Relaxed crystal structures

Cs4PbO3 (P21), relaxed in r2SCAN+rVV10:
{"group": "P2_1", "cell": {"a": 11.534, "b": 7.185, "c": 11.811, "beta": 111.21}, "sites": [["Cs", "2a", 0.0375, -0.0214, 0.4271], ["Cs", "2a", 0.0085, 0.2107, 0.9088], ["Cs", "2a", 0.1612, 0.5, 0.396], ["Cs", "2a", 0.1888, 0.822, 0.8233], ["Cs", "2a", 0.3291, 0.5732, 0.1504], ["Cs", "2a", 0.3639, 0.8722, 0.6178], ["Cs", "2a", 0.4543, 0.0783, 0.0824], ["Cs", "2a", 0.4724, 0.3712, 0.5993], ["Pb", "2a", 0.2125, 0.0766, 0.2261], ["Pb", "2a", 0.2532, 0.316, 0.7843], ["O", "2a", 0.1025, 0.1333, 0.67], ["O", "2a", 0.208, 0.9506, 0.0565], ["O", "2a", 0.2502, 0.5317, 0.6543], ["O", "2a", 0.2484, 0.8205, 0.3301], ["O", "2a", 0.3932, 0.2073, 0.2948], ["O", "2a", 0.4212, 0.165, 0.8018]]}

Cs3Nb(O2)4 (I-42m), relaxed in r2SCAN+rVV10:
{"group": "I-42m", "cell": {"a": 7.378, "c": 8.131}, "sites": [["Nb", "2a", 0, 0, 0], ["Cs", "2b", 0, 0, 0.5], ["Cs", "4d", 0, 0.5, 0.25], ["O", "8i", 0.131, 0.131, 0.1802], ["O", "8i", 0.1968, 0.1968, 0.0186]]}

CsSbO2 (Pma2), relaxed in r2SCAN+rVV10:
{"group": "Pma2", "cell": {"a": 5.756, "b": 5.643, "c": 5.923}, "sites": [["Cs", "2c", 0.25, 0.7514, 0.592], ["Sb", "2c", 0.25, 0.2316, 0.0897], ["O", "2c", 0.25, 0.2414, 0.7727], ["O", "2a", 0, 0, 0.1569]]}

CsBiO2 (Pma2), relaxed in r2SCAN+rVV10:
{"group": "Pma2", "cell": {"a": 6.043, "b": 5.79, "c": 5.673}, "sites": [["Cs", "2c", 0.25, 0.767, 0.592], ["Bi", "2c", 0.25, 0.243, 0.0864], ["O", "2c", 0.25, 0.2595, 0.7361], ["O", "2a", 0, 0, 0.1447]]}

Cs2Sn2O3 (R3m), relaxed in r2SCAN+rVV10:
{"group": "R3m", "cell": {"a": 6.019, "c": 17.827}, "sites": [["Cs", "3a", 0, 0, 0.959], ["Cs", "3a", 0, 0, 0.1995], ["Sn", "3a", 0, 0, 0.4046], ["Sn", "3a", 0, 0, 0.7313], ["O", "9b", 0.4971, -0.4971, 0.0066]]}

CsTlO (P3m1), relaxed in r2SCAN+rVV10:
{"group": "P3m1", "cell": {"a": 3.732, "c": 6.486}, "sites": [["O", "1a", 0, 0, 0], ["Tl", "1b", "1/3", "2/3", 0.1972], ["Cs", "1c", "2/3", "1/3", 0.7178]]}

Cs2Pb2O3 (R3m), relaxed in r2SCAN:
{"group": "R3m", "cell": {"a": 6.286, "c": 18.184}, "sites": [["Cs", "3a", 0, 0, 0.962], ["Cs", "3a", 0, 0, 0.2035], ["Pb", "3a", 0, 0, 0.4007], ["Pb", "3a", 0, 0, 0.7259], ["O", "9b", 0.4962, -0.4962, -0.0024]]}

Cs2Pb2O3 (R3m), relaxed in r2SCAN+rVV10:
{"group": "R3m", "cell": {"a": 6.239, "c": 17.453}, "sites": [["Cs", "3a", 0, 0, 0.961], ["Cs", "3a", 0, 0, 0.1993], ["Pb", "3a", 0, 0, 0.4045], ["Pb", "3a", 0, 0, 0.729], ["O", "9b", 0.4962, -0.4962, -0.0021]]}
